Relaxed structures from a DFT study of these cases:
- HfCl4 adsorbed on a full inhibitor layer of aniline (bound by aniline + OH* → C6H6N* + H2O; 4.2 per nm²) on Cu2O(100) with 5.6 bridging OH per nm² (a model of copper's native oxide)
- the reaction [C6H6N]* + HfCl4 → Cl* + [C6H6N]HfCl3 at a full inhibitor layer of aniline (bound by aniline + OH* → C6H6N* + H2O; 4.2 per nm²) on Cu2O(100) with 5.6 bridging OH per nm² (a model of copper's native oxide)
- the reaction O-H* + HfCl4 → O-HfCl3* + HCl at a full inhibitor layer of aniline (bound by aniline + OH* → C6H6N* + H2O; 4.2 per nm²) on Cu2O(100) with 5.6 bridging OH per nm² (a model of copper's native oxide)
- HfCl4 adsorbed on a full inhibitor layer of aniline (bound by aniline + OH* → C6H6N* + H2O; 4.2 per nm²), less one molecule per cell, on Cu2O(100) with 5.6 bridging OH per nm² (a model of copper's native oxide)
- the reaction HfCl4 → HfCl3* + Cl* at a full inhibitor layer of aniline (bound by aniline + OH* → C6H6N* + H2O; 4.2 per nm²), less one molecule per cell, on Cu2O(100) with 5.6 bridging OH per nm² (a model of copper's native oxide)
- the reaction O-H* + HfCl4 → O-HfCl3* + HCl at a full inhibitor layer of aniline (bound by aniline + OH* → C6H6N* + H2O; 4.2 per nm²), less one molecule per cell, on Cu2O(100) with 5.6 bridging OH per nm² (a model of copper's native oxide)
- the reaction [C6H6N]* + HfCl4 → Cl* + [C6H6N]HfCl3 at a full inhibitor layer of aniline (bound by aniline + OH* → C6H6N* + H2O; 4.2 per nm²), less one molecule per cell, on Cu2O(100) with 5.6 bridging OH per nm² (a model of copper's native oxide)

They can include metastable forms and reference structures, such as a clean host or a free molecule. Learned potentials proposed many of the starting structures, and made any amorphous part.

A slab (C36Cl4Cu64H46HfN6O34), relaxed in r2SCAN+rVV10 with the first 56 atoms held:
191
Lattice="11.9648 0 0 0 11.9648 0 0 0 30" pbc="T T F"
H 2.984 0.804 6.008
H 8.967 0.816 6.012
H 5.975 3.802 6.002
H 11.955 3.81 6.005
H 2.991 6.791 6.003
H 8.97 6.787 6
H 5.982 9.79 6.003
H 11.963 9.783 6.015
O 5.976 2.989 6.521
O 11.957 2.994 6.521
O 2.989 5.976 6.522
O 8.971 5.975 6.521
O 5.98 8.975 6.521
O 11.962 8.967 6.53
O 2.984 11.954 6.526
O 8.966 11.963 6.525
Cu 1.565 0.014 7.71
Cu 4.402 0.014 7.711
Cu 7.549 0.019 7.712
Cu 10.384 0.017 7.71
Cu 1.411 3.013 7.706
Cu 4.558 3.011 7.706
Cu 7.394 3.013 7.707
Cu 10.54 3.014 7.707
Cu 1.57 6.001 7.707
Cu 4.406 5.999 7.709
Cu 7.552 5.999 7.706
Cu 10.388 6.001 7.708
Cu 1.416 8.988 7.714
Cu 4.563 8.997 7.707
Cu 7.397 8.995 7.708
Cu 10.542 8.988 7.713
O 5.975 0.001 8.656
O 2.984 2.989 8.651
O 8.967 2.991 8.653
O 5.98 5.982 8.652
O 11.962 5.983 8.652
O 2.992 8.972 8.655
O 8.968 8.971 8.656
O 11.957 11.963 8.655
Cu 2.983 1.487 9.713
Cu 5.978 1.505 9.71
Cu 8.969 1.488 9.714
Cu 11.959 1.503 9.708
Cu 2.985 4.491 9.708
Cu 5.98 4.481 9.716
Cu 8.97 4.493 9.71
Cu 11.96 4.482 9.714
Cu 2.989 7.469 9.715
Cu 5.978 7.486 9.708
Cu 8.969 7.469 9.718
Cu 11.961 7.485 9.71
Cu 2.986 10.476 9.71
Cu 5.977 10.463 9.717
Cu 8.969 10.476 9.71
Cu 11.958 10.46 9.715
O 6.076 2.995 10.799
O 11.864 2.992 10.788
O 3.011 5.975 10.796
O 8.942 5.976 10.796
O 0.005 8.971 10.795
O 6.024 8.974 10.775
O 2.927 11.96 10.779
O 9.018 11.958 10.787
Cu 1.421 0.003 11.85
Cu 4.452 0.132 11.804
Cu 7.512 0.081 11.823
Cu 1.441 3.036 11.784
Cu 4.534 3.031 11.801
Cu 10.454 6.001 11.841
Cu 1.543 8.915 11.81
Cu 4.512 8.913 11.809
Cu 7.557 2.98 11.906
Cu 4.526 5.921 11.855
Cu 7.489 5.936 11.926
Cu 1.506 5.983 11.866
Cu 10.493 8.937 11.894
Cu 7.509 8.969 11.853
Cu 10.498 11.951 11.873
Cu 10.435 2.958 11.953
O 5.983 0.272 12.813
O 2.983 3.044 12.782
O 11.946 6.056 12.909
O 3.037 8.822 12.888
O 8.975 8.915 12.946
O 11.942 0.01 12.996
O 5.989 5.9 12.988
O 8.978 2.887 13.086
Cu 2.838 1.422 13.642
Cu 3.106 10.529 13.634
Cu 5.899 10.593 13.639
Cu 5.881 7.566 13.813
Cu 9.265 1.247 13.938
Cu 0.119 1.612 13.95
Cu 0.148 4.472 13.856
Cu 3.078 4.549 13.851
Cu 9.156 4.549 13.909
Cu 3.211 7.244 13.885
Cu 9.186 7.365 13.923
Cu 0.295 7.624 13.854
Cu 0.253 10.336 13.855
Cu 9.367 10.44 13.895
Cu 6.341 1.668 13.961
Cu 6.169 4.327 13.954
N 5.991 9.146 14.817
O 2.944 11.96 14.805
H 1.94 9.017 14.869
N 0.928 8.972 15.008
N 0.466 3.094 15.083
N 3.511 5.852 15.13
H 10.594 5.915 15.143
N 9.573 5.959 15.094
H 6.993 9.142 15.05
O 9.596 11.804 15.093
H 1.482 3.108 15.199
H 4.524 5.73 15.19
N 6.532 3.007 15.265
H 2.142 11.878 15.348
H 4.084 1.988 15.479
H 7.501 3.203 15.517
H 9.844 2.786 15.8
H 7.36 0.813 15.857
H 7.021 6.16 15.933
H 5.256 11.498 15.9
H 1.053 6.552 16.004
C 5.366 9.363 16.1
H 10.625 8.428 16.26
C 4.507 2.291 16.432
C 11.878 3.143 16.394
C 9.098 5.993 16.432
C 0.692 9.098 16.377
C 5.773 2.869 16.46
C 3.017 5.835 16.462
C 10.522 2.928 16.642
H 5.276 7.296 16.588
C 5.155 10.655 16.577
Cl 0.211 0.121 16.739
C 7.747 6.109 16.743
C 1.737 6.262 16.797
C 11.376 8.88 16.9
Cl 8.361 9.343 16.881
H 2.723 9.621 16.854
Hf 9.942 11.17 16.912
C 5.146 8.299 16.966
Cl 7.702 0.595 17.121
H 4.848 5.048 17.239
H 11.065 5.775 17.23
C 1.726 9.454 17.247
H 1.815 3.524 17.301
C 0.766 3.323 17.48
C 3.866 5.424 17.491
C 10.022 5.933 17.473
H 2.862 1.528 17.563
C 3.823 2.026 17.609
C 6.327 3.208 17.695
H 7.307 3.662 17.729
C 10.059 2.851 17.946
C 4.882 10.876 17.918
H 9.011 2.673 18.134
C 7.348 6.196 18.07
C 1.36 6.355 18.129
H 6.298 6.286 18.304
C 4.857 8.516 18.305
C 11.148 9.021 18.279
H 4.79 11.889 18.28
H 0.385 6.743 18.381
C 1.477 9.623 18.596
H 10.173 8.775 18.68
C 4.385 2.352 18.839
C 0.3 3.222 18.782
C 3.476 5.496 18.818
C 9.621 6.03 18.794
C 4.771 9.809 18.796
C 5.641 2.946 18.872
C 10.924 2.977 19.025
H 4.713 7.675 18.968
C 8.274 6.168 19.103
C 0.206 9.425 19.123
C 2.223 5.991 19.15
H 2.289 9.922 19.243
Cl 9.665 11.745 19.243
H 0.999 3.34 19.602
H 4.168 5.179 19.589
H 10.366 5.978 19.58
H 3.853 2.135 19.757
H 6.104 3.2 19.819
H 4.601 9.984 19.852
H 10.548 2.879 20.035
H 7.946 6.248 20.133
H 1.916 6.081 20.185
H 0.011 9.578 20.176

A slab (C36Cl3Cu64H45HfN6O34), relaxed in r2SCAN+rVV10 with the first 56 atoms held:
189
Lattice="11.9648 0 0 0 11.9648 0 0 0 30" pbc="T T F"
H 2.984 0.804 6.008
H 8.967 0.816 6.012
H 5.975 3.802 6.002
H 11.955 3.81 6.005
H 2.991 6.791 6.003
H 8.97 6.787 6
H 5.982 9.79 6.003
H 11.963 9.783 6.015
O 5.976 2.989 6.521
O 11.957 2.994 6.521
O 2.989 5.976 6.522
O 8.971 5.975 6.521
O 5.98 8.975 6.521
O 11.962 8.967 6.53
O 2.984 11.954 6.526
O 8.966 11.963 6.525
Cu 1.565 0.014 7.71
Cu 4.402 0.014 7.711
Cu 7.549 0.019 7.712
Cu 10.384 0.017 7.71
Cu 1.411 3.013 7.706
Cu 4.558 3.011 7.706
Cu 7.394 3.013 7.707
Cu 10.54 3.014 7.707
Cu 1.57 6.001 7.707
Cu 4.406 5.999 7.709
Cu 7.552 5.999 7.706
Cu 10.388 6.001 7.708
Cu 1.416 8.988 7.714
Cu 4.563 8.997 7.707
Cu 7.397 8.995 7.708
Cu 10.542 8.988 7.713
O 5.975 0.001 8.656
O 2.984 2.989 8.651
O 8.967 2.991 8.653
O 5.98 5.982 8.652
O 11.962 5.983 8.652
O 2.992 8.972 8.655
O 8.968 8.971 8.656
O 11.957 11.963 8.655
Cu 2.983 1.487 9.713
Cu 5.978 1.505 9.71
Cu 8.969 1.488 9.714
Cu 11.959 1.503 9.708
Cu 2.985 4.491 9.708
Cu 5.98 4.481 9.716
Cu 8.97 4.493 9.71
Cu 11.96 4.482 9.714
Cu 2.989 7.469 9.715
Cu 5.978 7.486 9.708
Cu 8.969 7.469 9.718
Cu 11.961 7.485 9.71
Cu 2.986 10.476 9.71
Cu 5.977 10.463 9.717
Cu 8.969 10.476 9.71
Cu 11.958 10.46 9.715
O 6.08 2.993 10.794
O 11.897 2.991 10.783
O 3.032 5.974 10.801
O 8.932 5.978 10.801
O 0.019 8.973 10.801
O 6.034 8.971 10.776
O 2.842 11.959 10.773
O 9.033 11.961 10.784
Cu 4.396 0.088 11.743
Cu 7.516 0.067 11.808
Cu 1.469 3.022 11.782
Cu 4.544 3.011 11.805
Cu 10.448 6.051 11.841
Cu 1.554 8.904 11.828
Cu 4.524 8.887 11.816
Cu 7.535 8.97 11.838
Cu 7.57 3.002 11.89
Cu 10.468 2.993 11.938
Cu 4.543 5.898 11.873
Cu 7.487 5.925 11.945
Cu 1.519 6.018 11.86
Cu 10.504 8.974 11.899
Cu 10.467 11.943 11.926
Cu 1.372 11.953 11.893
O 5.935 0.218 12.721
O 2.997 3.015 12.796
O 11.952 6.141 12.893
O 3.052 8.782 12.903
O 5.997 5.856 13.024
O 8.993 8.978 12.954
O 9.009 2.977 13.053
O 11.9 11.927 13.057
Cu 3.155 10.495 13.64
Cu 5.946 10.561 13.588
Cu 2.937 1.394 13.667
Cu 0.176 4.549 13.813
Cu 5.94 7.537 13.824
Cu 9.035 10.604 13.836
Cu 9.09 1.333 13.922
Cu 0.13 1.617 13.916
Cu 6.271 1.622 13.859
Cu 3.139 4.52 13.858
Cu 9.177 4.621 13.91
Cu 3.252 7.205 13.902
Cu 9.2 7.424 13.936
Cu 0.332 7.655 13.913
Cu 0.357 10.32 13.906
Cu 6.201 4.274 13.985
N 6.107 9.137 14.786
O 3.084 11.928 14.821
H 2.029 8.98 14.937
N 0.562 3.137 14.972
H 1.586 3.115 14.986
H 7.118 9.145 14.968
N 3.573 5.811 15.147
N 9.585 6.015 15.113
N 1.018 8.962 15.083
N 6.614 2.88 15.201
H 4.586 5.675 15.189
H 10.606 5.975 15.177
O 9.127 11.914 15.152
H 7.617 3.001 15.341
H 2.3 11.863 15.387
H 4.2 1.83 15.717
H 10.01 3.125 15.941
H 7.01 6.123 15.901
H 6.046 11.502 16.024
H 1.183 6.632 16.078
C 5.539 9.412 16.083
C 0.155 3.171 16.333
Cl 0.06 0.154 16.429
C 9.086 6.042 16.442
H 10.762 8.383 16.399
C 0.783 9.176 16.442
C 6.018 2.687 16.473
C 3.101 5.778 16.488
H 4.971 7.396 16.452
C 4.742 2.139 16.605
C 5.662 10.688 16.636
C 10.781 3.124 16.71
C 7.723 6.109 16.725
Hf 9.864 11.13 16.728
Cl 8.453 9.214 16.84
C 1.855 6.28 16.854
C 5.051 8.385 16.877
H 2.783 9.857 16.862
H 2.176 3.227 17.034
C 11.486 8.929 16.992
H 4.9 4.862 17.222
C 1.135 3.161 17.324
H 11.047 5.937 17.287
C 1.795 9.676 17.271
H 7.705 3.467 17.533
C 3.944 5.295 17.493
C 9.991 6.043 17.503
C 6.725 3.019 17.63
H 3.219 1.46 17.94
C 4.194 1.926 17.861
C 7.291 6.206 18.04
C 5.404 10.897 17.98
C 10.445 3.051 18.053
H 6.233 6.28 18.248
C 1.499 6.368 18.193
C 4.745 8.603 18.215
H 9.406 3.016 18.344
C 11.234 9.22 18.343
H 5.587 11.872 18.408
H 0.549 6.808 18.465
Cl 8.924 0.23 18.572
C 1.531 9.973 18.594
C 0.794 3.058 18.662
C 3.575 5.366 18.828
C 9.556 6.141 18.814
H 4.364 7.786 18.814
H 10.271 8.957 18.767
C 4.953 9.852 18.779
C 6.171 2.813 18.885
C 4.898 2.268 19.01
C 11.423 3.001 19.037
C 8.198 6.231 19.092
C 0.263 9.773 19.138
C 2.355 5.923 19.191
H 2.327 10.379 19.205
H 1.58 3.034 19.408
H 4.258 4.992 19.582
H 10.285 6.13 19.617
H 6.744 3.083 19.765
H 4.765 10.014 19.834
H 4.467 2.093 19.989
H 11.142 2.925 20.08
H 7.845 6.317 20.113
H 2.069 6.001 20.232
H 0.06 10.017 20.173

A slab (C36Cl4Cu64H46HfN6O34), relaxed in r2SCAN+rVV10 with the first 56 atoms held:
191
Lattice="11.9648 0 0 0 11.9648 0 0 0 30" pbc="T T F"
H 2.984 0.804 6.008
H 8.967 0.816 6.012
H 5.975 3.802 6.002
H 11.955 3.81 6.005
H 2.991 6.791 6.003
H 8.97 6.787 6
H 5.982 9.79 6.003
H 11.963 9.783 6.015
O 5.976 2.989 6.521
O 11.957 2.994 6.521
O 2.989 5.976 6.522
O 8.971 5.975 6.521
O 5.98 8.975 6.521
O 11.962 8.967 6.53
O 2.984 11.954 6.526
O 8.966 11.963 6.525
Cu 1.565 0.014 7.71
Cu 4.402 0.014 7.711
Cu 7.549 0.019 7.712
Cu 10.384 0.017 7.71
Cu 1.411 3.013 7.706
Cu 4.558 3.011 7.706
Cu 7.394 3.013 7.707
Cu 10.54 3.014 7.707
Cu 1.57 6.001 7.707
Cu 4.406 5.999 7.709
Cu 7.552 5.999 7.706
Cu 10.388 6.001 7.708
Cu 1.416 8.988 7.714
Cu 4.563 8.997 7.707
Cu 7.397 8.995 7.708
Cu 10.542 8.988 7.713
O 5.975 0.001 8.656
O 2.984 2.989 8.651
O 8.967 2.991 8.653
O 5.98 5.982 8.652
O 11.962 5.983 8.652
O 2.992 8.972 8.655
O 8.968 8.971 8.656
O 11.957 11.963 8.655
Cu 2.983 1.487 9.713
Cu 5.978 1.505 9.71
Cu 8.969 1.488 9.714
Cu 11.959 1.503 9.708
Cu 2.985 4.491 9.708
Cu 5.98 4.481 9.716
Cu 8.97 4.493 9.71
Cu 11.96 4.482 9.714
Cu 2.989 7.469 9.715
Cu 5.978 7.486 9.708
Cu 8.969 7.469 9.718
Cu 11.961 7.485 9.71
Cu 2.986 10.476 9.71
Cu 5.977 10.463 9.717
Cu 8.969 10.476 9.71
Cu 11.958 10.46 9.715
O 0.08 2.992 10.789
O 6.01 2.994 10.792
O 2.996 5.975 10.802
O 8.989 5.975 10.803
O 0.008 8.974 10.79
O 5.963 8.975 10.788
O 2.951 11.957 10.773
O 8.913 11.957 10.779
Cu 10.423 0.047 11.82
Cu 7.414 0.068 11.843
Cu 7.54 3.012 11.82
Cu 7.475 8.916 11.838
Cu 1.473 0.024 11.859
Cu 4.421 0.074 11.861
Cu 1.588 3.022 11.853
Cu 4.536 3.022 11.888
Cu 10.55 3.001 11.854
Cu 1.524 5.986 11.922
Cu 4.509 5.961 11.867
Cu 7.502 5.977 11.906
Cu 10.508 5.964 11.863
Cu 1.503 8.904 11.863
Cu 4.475 8.92 11.874
Cu 10.482 8.922 11.871
O 11.914 0.14 12.876
O 5.914 0.213 12.901
O 9.04 2.952 12.888
O 2.984 8.829 12.945
O 8.965 8.811 12.908
O 3.057 2.973 12.966
O 0.013 6.024 12.983
O 5.991 6.015 12.969
Cu 3.048 10.581 13.631
Cu 2.905 1.231 13.698
Cu 8.972 1.303 13.74
Cu 0.084 10.471 13.732
Cu 5.994 7.666 13.846
Cu 9.088 10.416 13.795
Cu 6.014 10.55 13.761
Cu 0.303 1.663 13.864
Cu 6.329 1.713 13.906
Cu 0.241 4.436 13.925
Cu 6.27 4.449 13.93
Cu 9.121 4.53 13.858
Cu 3.153 4.564 13.913
Cu 9.184 7.23 13.865
Cu 3.218 7.255 13.899
Cu 0.029 7.665 13.884
O 9.009 11.846 14.944
N 0.323 9.13 15.035
N 6.325 9.146 14.967
N 0.615 3.028 15.126
N 9.49 5.858 15.135
H 7.34 9.198 15.088
N 6.681 3.078 15.158
N 3.531 5.901 15.183
H 1.611 3.135 15.329
H 7.68 3.168 15.346
H 4.537 5.796 15.33
H 10.497 5.752 15.276
H 1.316 9.192 15.264
H 10.11 2.14 15.444
Cl 3.092 11.831 15.394
H 4.157 2.383 15.496
H 9.778 11.867 15.533
H 7.009 6.696 15.729
H 1.056 6.753 15.751
H 9.997 8.075 15.907
H 3.977 8.265 15.913
C 5.743 9.43 16.239
C 11.541 9.524 16.189
C 10.596 2.371 16.391
C 4.673 2.554 16.437
C 11.893 2.886 16.362
C 6.004 2.964 16.401
C 8.884 5.909 16.42
C 2.912 5.942 16.462
C 10.345 8.893 16.526
C 1.615 6.433 16.628
C 7.589 6.399 16.601
C 4.52 8.886 16.62
H 0.948 11.089 16.748
H 7.345 10.742 16.814
C 0.03 10.571 17.002
C 6.423 10.266 17.132
H 10.622 5.138 17.422
H 4.631 5.156 17.489
C 9.624 5.543 17.547
H 8.963 1.677 17.583
H 3.008 1.984 17.647
C 9.952 2.122 17.591
C 4.037 2.32 17.644
C 0.544 3.212 17.571
C 6.662 3.214 17.607
H 7.678 3.591 17.596
H 1.533 3.657 17.569
C 3.625 5.548 17.597
C 9.63 9.269 17.658
C 1.058 6.559 17.894
C 7.066 6.564 17.877
H 8.722 8.735 17.91
C 4.022 9.091 17.901
H 0.064 6.98 17.998
H 6.073 6.982 17.995
C 11.267 10.955 18.119
H 3.088 8.622 18.194
H 2.988 11.812 18.298
C 5.93 10.467 18.412
C 10.084 10.308 18.46
H 11.614 11.8 18.704
C 10.578 2.424 18.796
C 4.709 2.515 18.845
C 6.018 2.982 18.817
C 11.852 2.979 18.775
C 9.097 5.707 18.821
C 4.743 9.856 18.812
C 3.057 5.654 18.86
O 2.329 0.009 18.982
C 1.774 6.164 19.019
C 7.82 6.228 18.997
H 6.478 11.097 19.104
H 9.529 10.605 19.343
H 10.083 2.224 19.738
H 0.386 3.235 19.703
H 6.551 3.174 19.741
H 3.632 5.338 19.722
H 9.7 5.428 19.678
H 4.214 2.32 19.789
H 4.404 9.957 19.838
H 1.338 6.262 20.005
H 7.416 6.374 19.991
Hf 1.936 11.434 20.742
Cl 1.491 9.161 20.833
Cl 0.134 0.69 21.568
Cl 3.794 11.894 22.058

A slab (C36Cu64H46N6O34), relaxed in r2SCAN+rVV10 with the first 56 atoms held:
186
Lattice="11.9648 0 0 0 11.9648 0 0 0 27.5" pbc="T T F"
H 2.984 0.804 6.008
H 8.967 0.816 6.012
H 5.975 3.802 6.002
H 11.955 3.81 6.005
H 2.991 6.791 6.003
H 8.97 6.787 6
H 5.982 9.79 6.003
H 11.963 9.783 6.015
O 5.976 2.989 6.521
O 11.957 2.994 6.521
O 2.989 5.976 6.522
O 8.971 5.975 6.521
O 5.98 8.975 6.521
O 11.962 8.967 6.53
O 2.984 11.954 6.526
O 8.966 11.963 6.525
Cu 1.565 0.014 7.71
Cu 4.402 0.014 7.711
Cu 7.549 0.019 7.711
Cu 10.384 0.017 7.71
Cu 1.411 3.013 7.706
Cu 4.558 3.011 7.706
Cu 7.394 3.013 7.707
Cu 10.54 3.014 7.707
Cu 1.57 6.001 7.706
Cu 4.406 5.999 7.708
Cu 7.552 5.999 7.706
Cu 10.388 6.001 7.708
Cu 1.416 8.988 7.714
Cu 4.563 8.997 7.706
Cu 7.397 8.995 7.708
Cu 10.542 8.988 7.713
O 5.975 0.001 8.656
O 2.984 2.989 8.651
O 8.967 2.991 8.653
O 5.98 5.982 8.652
O 11.962 5.983 8.652
O 2.992 8.972 8.655
O 8.968 8.971 8.656
O 11.957 11.963 8.655
Cu 2.983 1.487 9.713
Cu 5.978 1.505 9.71
Cu 8.969 1.488 9.714
Cu 11.959 1.503 9.708
Cu 2.985 4.491 9.708
Cu 5.98 4.481 9.716
Cu 8.97 4.493 9.71
Cu 11.96 4.482 9.714
Cu 2.989 7.469 9.715
Cu 5.978 7.486 9.708
Cu 8.969 7.469 9.718
Cu 11.961 7.485 9.71
Cu 2.986 10.476 9.71
Cu 5.977 10.463 9.717
Cu 8.969 10.476 9.71
Cu 11.958 10.46 9.715
O 2.961 0.002 10.779
O 8.946 0.002 10.779
O 0.001 2.987 10.782
O 5.985 2.988 10.786
O 2.997 5.979 10.803
O 8.98 5.98 10.807
O 0.026 8.965 10.794
O 6.009 8.966 10.792
Cu 1.505 3.037 11.842
Cu 7.489 3.038 11.845
Cu 1.539 8.927 11.843
Cu 7.521 8.927 11.842
Cu 1.465 11.887 11.839
Cu 4.454 11.884 11.84
Cu 7.448 11.888 11.838
Cu 10.437 11.883 11.842
Cu 4.499 3.027 11.871
Cu 10.483 3.026 11.871
Cu 1.518 5.983 11.915
Cu 4.514 6.002 11.862
Cu 7.5 5.983 11.916
Cu 10.498 6.004 11.865
Cu 4.525 8.933 11.873
Cu 10.506 8.933 11.874
O 2.992 3.133 12.92
O 8.977 3.134 12.922
O 3.026 8.955 12.929
O 9.006 8.955 12.929
O 5.948 11.77 12.89
O 11.93 11.768 12.893
O 0.008 5.967 12.979
O 5.988 5.966 12.978
Cu 0.109 1.472 13.675
Cu 6.09 1.472 13.676
Cu 3.076 1.507 13.783
Cu 9.058 1.507 13.785
Cu 0.009 4.308 13.844
Cu 5.988 4.307 13.844
Cu 2.98 10.611 13.763
Cu 8.959 10.612 13.763
Cu 3.222 4.711 13.877
Cu 9.208 4.711 13.879
Cu 3.132 7.394 13.917
Cu 9.113 7.394 13.917
Cu 6.196 7.539 13.949
Cu 0.292 10.261 13.917
Cu 6.27 10.262 13.913
Cu 0.217 7.54 13.951
O 2.993 0.078 14.947
O 8.972 0.078 14.948
N 0.345 2.834 14.965
N 6.324 2.834 14.966
H 1.344 2.794 15.174
H 7.324 2.795 15.175
N 3.515 6.057 15.18
N 9.499 6.058 15.18
N 0.585 8.911 15.202
N 6.564 8.912 15.198
H 4.519 6.174 15.332
H 10.502 6.177 15.333
H 1.58 8.803 15.403
H 7.559 8.803 15.398
H 3.752 0.077 15.547
H 9.731 0.076 15.549
H 4.076 9.768 15.547
H 10.061 9.767 15.545
H 1.027 5.22 15.707
H 7.011 5.218 15.704
H 3.968 3.699 15.889
H 9.957 3.703 15.893
C 5.612 2.347 16.101
C 11.598 2.346 16.099
C 5.875 9.017 16.434
C 11.859 9.017 16.436
C 4.371 2.872 16.462
C 10.358 2.873 16.463
C 2.896 5.964 16.453
C 8.878 5.964 16.453
C 4.569 9.509 16.483
C 10.553 9.508 16.482
H 1.124 0.864 16.565
H 7.107 0.872 16.573
C 1.596 5.476 16.597
C 7.579 5.474 16.595
C 0.168 1.293 16.857
C 6.15 1.299 16.862
H 4.615 6.704 17.511
H 10.595 6.704 17.513
C 3.675 2.364 17.554
C 9.661 2.363 17.553
C 3.615 6.293 17.605
C 9.596 6.293 17.606
H 1.514 8.242 17.624
H 7.496 8.24 17.619
C 0.516 8.669 17.639
C 6.499 8.668 17.636
C 3.922 9.702 17.692
C 9.903 9.7 17.69
H 2.922 10.121 17.698
H 8.903 10.119 17.694
H 2.718 2.8 17.82
H 8.706 2.802 17.822
C 11.435 0.791 17.945
H 0.056 4.842 17.939
H 6.038 4.838 17.936
C 1.052 5.261 17.856
C 7.033 5.258 17.854
C 5.453 0.798 17.951
C 4.208 1.321 18.301
C 10.192 1.317 18.297
H 5.873 11.939 18.517
H 11.854 11.929 18.507
C 5.843 8.853 18.847
C 11.822 8.853 18.849
C 3.063 6.092 18.862
C 9.042 6.091 18.863
C 4.556 9.38 18.888
C 10.535 9.379 18.887
C 1.784 5.562 19
C 7.764 5.559 18.999
H 3.665 0.921 19.148
H 9.648 0.915 19.143
H 3.648 6.348 19.738
H 9.627 6.347 19.74
H 0.362 8.574 19.767
H 6.349 8.572 19.764
H 4.052 9.533 19.835
H 10.029 9.532 19.833
H 1.363 5.384 19.982
H 7.342 5.38 19.98
